Relaxed structures: Ca(001) on NaCl(110) (rock salt structure)

The metal film is strained to fit the substrate, and the learned potential PET-MAD placed it. DFT then relaxed the substrate's upper half and the film's two nearest planes, with the rest of the film rigid.

The interface (24 Ca, 20 Cl and 20 Na atoms), relaxed in r2SCAN+rVV10:
64
Lattice="0 5.5672 0 -15.7464 0 0 0 0 30.4847" pbc="T T F"
Cl -13.771 0 5.5
Cl -9.835 0 5.5
Cl -5.898 0 5.5
Cl -1.961 0 5.5
Na -13.784 2.788 5.679
Na -9.847 2.788 5.679
Na -5.91 2.788 5.679
Na -1.974 2.788 5.679
Na -15.737 0.002 7.423
Na -11.8 0.002 7.423
Na -7.864 0.002 7.423
Na -3.927 0.002 7.423
Cl -11.81 2.784 7.505
Cl -7.873 2.784 7.505
Cl -3.937 2.784 7.505
Cl 0 2.784 7.505
Cl -13.778 0 9.481
Cl -9.841 0 9.481
Cl -5.905 0 9.481
Cl -1.968 0 9.481
Na -13.778 2.784 9.481
Na -9.841 2.784 9.481
Na -5.905 2.784 9.481
Na -1.968 2.784 9.481
Cl -7.868 2.789 11.341
Na -7.877 0.005 11.393
Na -11.779 0.011 11.49
Na -3.995 0.01 11.493
Na -0.011 0.016 11.531
Cl -11.791 2.795 11.464
Cl -3.959 2.793 11.453
Cl -0.002 2.799 11.538
Na -9.741 2.797 13.255
Na -5.993 2.791 13.258
Cl -9.695 0.012 13.408
Cl -6.064 0.008 13.429
Na -2.066 2.812 13.443
Cl -13.696 0.028 13.456
Cl -2.083 0.027 13.453
Na -13.698 2.813 13.468
Ca -7.931 0.049 15.677
Ca -13.28 0.06 16.226
Ca -2.679 0.061 16.194
Ca -10.598 2.847 16.741
Ca -5.336 2.847 16.761
Ca -0.11 2.848 16.8
Ca -10.574 0.073 19.293
Ca -5.392 0.073 19.297
Ca -0.115 0.073 19.343
Ca -13.208 2.859 19.349
Ca -7.982 2.86 19.323
Ca -2.758 2.86 19.359
Ca -13.24 0.082 22.195
Ca -7.991 0.082 22.195
Ca -2.742 0.082 22.195
Ca -10.616 2.865 22.195
Ca -5.367 2.865 22.195
Ca -0.118 2.865 22.195
Ca -10.616 0.082 24.97
Ca -5.367 0.082 24.97
Ca -0.118 0.082 24.97
Ca -13.24 2.865 24.97
Ca -7.991 2.865 24.97
Ca -2.742 2.865 24.97

The substrate's slab alone (20 Cl and 20 Na atoms), relaxed in r2SCAN+rVV10:
40
Lattice="0 5.5672 0 -15.7464 0 0 0 0 30.4847" pbc="T T F"
Cl -13.771 0 5.5
Cl -9.835 0 5.5
Cl -5.898 0 5.5
Cl -1.961 0 5.5
Na -13.784 2.788 5.679
Na -9.847 2.788 5.679
Na -5.91 2.788 5.679
Na -1.974 2.788 5.679
Na -15.737 0.002 7.423
Na -11.8 0.002 7.423
Na -7.864 0.002 7.423
Na -3.927 0.002 7.423
Cl -11.81 2.784 7.505
Cl -7.873 2.784 7.505
Cl -3.937 2.784 7.505
Cl 0 2.784 7.505
Cl -13.778 0 9.481
Cl -9.841 0 9.481
Cl -5.905 0 9.481
Cl -1.968 0 9.481
Na -13.778 2.784 9.481
Na -9.841 2.784 9.481
Na -5.905 2.784 9.481
Na -1.968 2.784 9.481
Cl -11.806 2.79 11.449
Cl -7.871 2.787 11.392
Cl -3.946 2.789 11.444
Na -11.792 0.006 11.512
Na -7.875 0.003 11.456
Na -3.969 0.006 11.513
Na -0.006 0.009 11.525
Cl -0.003 2.792 11.479
Na -13.764 2.797 13.334
Na -9.801 2.791 13.26
Na -5.944 2.788 13.266
Na -1.996 2.798 13.329
Cl -13.754 0.013 13.43
Cl -9.776 0.007 13.41
Cl -5.979 0.005 13.422
Cl -2.01 0.014 13.431

The strained film alone (24 Ca atoms), relaxed in r2SCAN+rVV10:
24
Lattice="0 5.5672 0 -15.7464 0 0 0 0 30.4847" pbc="T T F"
Ca -13.245 0.083 16.576
Ca -7.975 0.083 16.57
Ca -2.745 0.082 16.568
Ca -10.617 2.866 16.572
Ca -5.358 2.866 16.576
Ca -0.123 2.866 16.566
Ca -10.615 0.083 19.338
Ca -5.369 0.082 19.335
Ca -0.119 0.082 19.339
Ca -13.242 2.866 19.337
Ca -7.991 2.866 19.335
Ca -2.742 2.866 19.342
Ca -13.24 0.082 22.195
Ca -7.991 0.082 22.195
Ca -2.742 0.082 22.195
Ca -10.616 2.865 22.195
Ca -5.367 2.865 22.195
Ca -0.118 2.865 22.195
Ca -10.616 0.082 24.97
Ca -5.367 0.082 24.97
Ca -0.118 0.082 24.97
Ca -13.24 2.865 24.97
Ca -7.991 2.865 24.97
Ca -2.742 2.865 24.97

The substrate's slab alone (20 Cl and 20 Na atoms), relaxed in r2SCAN+rVV10:
40
Lattice="0 5.5672 0 -15.7464 0 0 0 0 30.4847" pbc="T T F"
Cl -13.771 0 5.5
Cl -9.835 0 5.5
Cl -5.898 0 5.5
Cl -1.961 0 5.5
Na -13.784 2.788 5.679
Na -9.847 2.788 5.679
Na -5.91 2.788 5.679
Na -1.974 2.788 5.679
Na -15.737 0.002 7.423
Na -11.8 0.002 7.423
Na -7.864 0.002 7.423
Na -3.927 0.002 7.423
Cl -11.81 2.784 7.505
Cl -7.873 2.784 7.505
Cl -3.937 2.784 7.505
Cl 0 2.784 7.505
Cl -13.778 0 9.481
Cl -9.841 0 9.481
Cl -5.905 0 9.481
Cl -1.968 0 9.481
Na -13.778 2.784 9.481
Na -9.841 2.784 9.481
Na -5.905 2.784 9.481
Na -1.968 2.784 9.481
Na -11.824 0.004 11.539
Na -7.887 0.004 11.539
Na -3.95 0.004 11.539
Na -0.014 0.004 11.539
Cl -11.811 2.785 11.452
Cl -7.874 2.785 11.452
Cl -3.937 2.785 11.452
Cl -0.001 2.785 11.452
Na -13.784 2.795 13.275
Na -9.847 2.795 13.275
Na -5.91 2.795 13.275
Na -1.974 2.795 13.275
Cl -13.793 0 13.451
Cl -9.856 0 13.451
Cl -5.92 0 13.451
Cl -1.983 0 13.451

The strained film alone (24 Ca atoms), relaxed in r2SCAN+rVV10:
24
Lattice="0 5.5672 0 -15.7464 0 0 0 0 30.4847" pbc="T T F"
Ca -13.378 0.232 15.538
Ca -8.129 0.232 15.538
Ca -2.881 0.232 15.538
Ca -10.754 3.015 15.538
Ca -5.505 3.015 15.538
Ca -0.256 3.015 15.538
Ca -10.756 0.229 18.357
Ca -5.507 0.229 18.357
Ca -0.258 0.229 18.357
Ca -13.38 3.013 18.357
Ca -8.131 3.013 18.357
Ca -2.882 3.013 18.357
Ca -13.382 0.228 21.25
Ca -8.133 0.228 21.25
Ca -2.885 0.228 21.25
Ca -10.758 3.012 21.25
Ca -5.509 3.012 21.25
Ca -0.26 3.012 21.25
Ca -10.758 0.228 24.025
Ca -5.509 0.228 24.025
Ca -0.26 0.228 24.025
Ca -13.382 3.012 24.025
Ca -8.133 3.012 24.025
Ca -2.885 3.012 24.025
